Relaxed crystal structures

NiSc2O4 (R-3m), relaxed in r2SCAN+U:
{"group": "R-3m", "cell": {"a": 3.253, "c": 24.228}, "sites": [["Ni", "3a", 0, 0, 0], ["Sc", "6c", 0, 0, 0.2296], ["O", "6c", 0, 0, 0.1305], ["O", "6c", 0, 0, 0.379]]}

NiSc2O4 (Cmc21), relaxed in r2SCAN+U:
{"group": "Cmc2_1", "cell": {"a": 2.984, "b": 9.787, "c": 10.02}, "sites": [["Sc", "4a", 0, 0.3814, 0.245], ["Ni", "4a", 0, 0.1272, 0.0811], ["Sc", "4a", 0, 0.1337, 0.4419], ["O", "4a", 0, 0.0282, 0.2623], ["O", "4a", 0, 0.4876, 0.0254], ["O", "4a", 0, 0.2295, 0.6294], ["O", "4a", 0, 0.2208, 0.889]]}

NiSc2O4 (P-1), relaxed in r2SCAN+U:
{"group": "P-1", "cell": {"a": 5.298, "b": 5.289, "c": 9.78, "alpha": 95.37, "beta": 79.54, "gamma": 119.75}, "sites": [["Ni", "1f", 0.5, 0, 0.5], ["Ni", "2i", 0.8525, 0.6684, 0.4976], ["Sc", "2i", 0.3197, 0.6679, 0.0402], ["Sc", "2i", 0.5752, 0.3362, 0.2664], ["Sc", "2i", 0.9231, 0.0001, 0.2296], ["O", "2i", 0.3171, 0.327, 0.1234], ["O", "2i", 0.6332, 0.0342, 0.1233], ["O", "2i", 0.9249, 0.6412, 0.1233], ["O", "2i", 0.1973, 0.02, 0.377], ["O", "2i", 0.8551, 0.3089, 0.3808], ["O", "2i", 0.5729, 0.6812, 0.3797]]}

NiSc2O4 (P-1), relaxed in r2SCAN+U:
{"group": "P-1", "cell": {"a": 5.293, "b": 5.293, "c": 28.719, "alpha": 91.76, "beta": 86.48, "gamma": 120}, "sites": [["Ni", "1f", 0.5, 0, 0.5], ["Ni", "2i", 0.8307, 0.6671, 0.5], ["Ni", "2i", 0.1889, -0.0109, 0.4173], ["Ni", "2i", 0.8717, 0.3389, 0.4173], ["Ni", "2i", 0.5219, 0.6719, 0.4172], ["Sc", "2i", 0.3296, 0.6667, 0.0111], ["Sc", "2i", 0.6353, 0.3334, 0.0943], ["Sc", "2i", 0.9759, 0, 0.0723], ["Sc", "2i", 0.9408, 0, 0.1778], ["Sc", "2i", 0.2816, 0.6667, 0.1553], ["Sc", "2i", 0.2462, 0.6667, 0.2616], ["Sc", "2i", 0.5877, 0.3334, 0.237], ["Sc", "2i", 0.5538, 0.3334, 0.339], ["Sc", "2i", 0.8911, 0.0001, 0.327], ["O", "2i", 0.353, 0.3334, 0.0416], ["O", "2i", 0.6527, 0.0335, 0.0416], ["O", "2i", 0.9527, 0.6331, 0.0416], ["O", "2i", 0.2582, 0.0008, 0.1249], ["O", "2i", 0.9576, 0.2991, 0.1249], ["O", "2i", 0.6593, 0.7002, 0.1249], ["O", "2i", 0.9648, 0.6655, 0.2078], ["O", "2i", 0.2653, 0.3687, 0.2078], ["O", "2i", 0.5621, 0.966, 0.2078], ["O", "2i", 0.8699, 0.3243, 0.2908], ["O", "2i", 0.5788, 0.6425, 0.2908], ["O", "2i", 0.2606, 0.0333, 0.2908], ["O", "2i", 0.5688, 0.0183, 0.377], ["O", "2i", 0.8561, 0.6765, 0.377], ["O", "2i", 0.1981, 0.3053, 0.377], ["O", "2i", 0.8467, 0.0005, 0.4594], ["O", "2i", 0.1802, 0.6662, 0.4584], ["O", "2i", 0.5145, 0.3336, 0.4585]]}

NiSc2O4 (P4122), relaxed in r2SCAN+U:
{"group": "P4_122", "cell": {"a": 5.995, "c": 9.119}, "sites": [["Sc", "4a", 0, 0.2379, 0], ["Ni", "4b", 0.5, 0.2481, 0], ["Sc", "4b", 0.5, 0.7579, 0], ["O", "8d", -0.011, 0.2644, 0.2253], ["O", "8d", 0.5119, 0.2634, 0.2647]]}

MgSc2O4 (P4122), relaxed in r2SCAN+U:
{"group": "P4_122", "cell": {"a": 6.021, "c": 9.186}, "sites": [["Sc", "4a", 0, 0.2364, 0], ["Mg", "4b", 0.5, 0.2471, 0], ["Sc", "4b", 0.5, 0.7564, 0], ["O", "8d", -0.0141, 0.2684, 0.2227], ["O", "8d", 0.5165, 0.2669, 0.2672]]}

NiSc2O4 (Pnma), relaxed in r2SCAN+U:
{"group": "Pnma", "cell": {"a": 9.238, "b": 3.003, "c": 10.582}, "sites": [["Sc", "4c", 0.7433, 0.25, 0.6577], ["Sc", "4c", 0.4054, 0.25, 0.1061], ["Ni", "4c", 0.4415, 0.25, 0.6148], ["O", "4c", 0.2053, 0.25, 0.1967], ["O", "4c", 0.127, 0.25, 0.4605], ["O", "4c", 0.546, 0.25, 0.7786], ["O", "4c", 0.3999, 0.25, 0.4263]]}

MgSc2O4 (P-1), relaxed in r2SCAN+U:
{"group": "P-1", "cell": {"a": 5.32, "b": 5.323, "c": 9.854, "alpha": 94.82, "beta": 79.44, "gamma": 120.52}, "sites": [["Mg", "1f", 0.5, 0, 0.5], ["Sc", "2i", 0.8414, 0.6637, 0.5002], ["Sc", "2i", 0.3206, 0.6644, 0.0377], ["Mg", "2i", 0.5785, 0.3254, 0.252], ["Sc", "2i", 0.9223, -0.0085, 0.2151], ["O", "2i", 0.3155, 0.3247, 0.1227], ["O", "2i", 0.63, 0.0284, 0.1235], ["O", "2i", 0.9272, 0.6389, 0.1228], ["O", "2i", 0.1977, 0.0202, 0.3788], ["O", "2i", 0.8479, 0.3094, 0.3843], ["O", "2i", 0.5641, 0.6648, 0.3796]]}

MgSc2O4 (P-1), relaxed in r2SCAN+U:
{"group": "P-1", "cell": {"a": 5.291, "b": 5.292, "c": 28.923, "alpha": 91.75, "beta": 86.51, "gamma": 120.01}, "sites": [["Mg", "1f", 0.5, 0, 0.5], ["Mg", "2i", 0.829, 0.6681, 0.5], ["Mg", "2i", 0.1873, -0.012, 0.4165], ["Mg", "2i", 0.8727, 0.3378, 0.4167], ["Mg", "2i", 0.523, 0.674, 0.4164], ["Sc", "2i", 0.3297, 0.6667, 0.011], ["Sc", "2i", 0.6356, 0.3334, 0.0936], ["Sc", "2i", 0.9761, 0.0001, 0.0718], ["Sc", "2i", 0.9413, 0.0001, 0.1766], ["Sc", "2i", 0.2821, 0.6668, 0.1543], ["Sc", "2i", 0.247, 0.6669, 0.2598], ["Sc", "2i", 0.5884, 0.3335, 0.2353], ["Sc", "2i", 0.555, 0.3335, 0.336], ["Sc", "2i", 0.8918, 0.0003, 0.3257], ["O", "2i", 0.3531, 0.3335, 0.0414], ["O", "2i", 0.6528, 0.0335, 0.0414], ["O", "2i", 0.9528, 0.6332, 0.0414], ["O", "2i", 0.2586, 0.0009, 0.1241], ["O", "2i", 0.9579, 0.2991, 0.1241], ["O", "2i", 0.6597, 0.7002, 0.1241], ["O", "2i", 0.9653, 0.6653, 0.2064], ["O", "2i", 0.2663, 0.369, 0.2064], ["O", "2i", 0.5626, 0.9663, 0.2064], ["O", "2i", 0.8715, 0.3239, 0.2889], ["O", "2i", 0.5803, 0.644, 0.2889], ["O", "2i", 0.2601, 0.0327, 0.2889], ["O", "2i", 0.5728, 0.0251, 0.3757], ["O", "2i", 0.8498, 0.6733, 0.3757], ["O", "2i", 0.2023, 0.3022, 0.3757], ["O", "2i", 0.8469, 0.0015, 0.4593], ["O", "2i", 0.1803, 0.6658, 0.457], ["O", "2i", 0.5155, 0.3336, 0.4587]]}

NiSc2O4 (P21/c), relaxed in r2SCAN+U:
{"group": "P2_1/c", "cell": {"a": 7.82, "b": 5.262, "c": 7.658, "beta": 101.06}, "sites": [["Ni", "4e", 0.1855, 0.2483, 0.3071], ["Sc", "4e", 0.1046, 0.7488, 0.961], ["Sc", "4e", 0.4574, 0.2491, 0.5957], ["O", "4e", 0.0489, 0.5683, 0.1888], ["O", "4e", 0.1763, 0.1058, 0.056], ["O", "4e", 0.322, 0.5585, 0.9376], ["O", "4e", 0.4269, 0.0902, 0.8309]]}
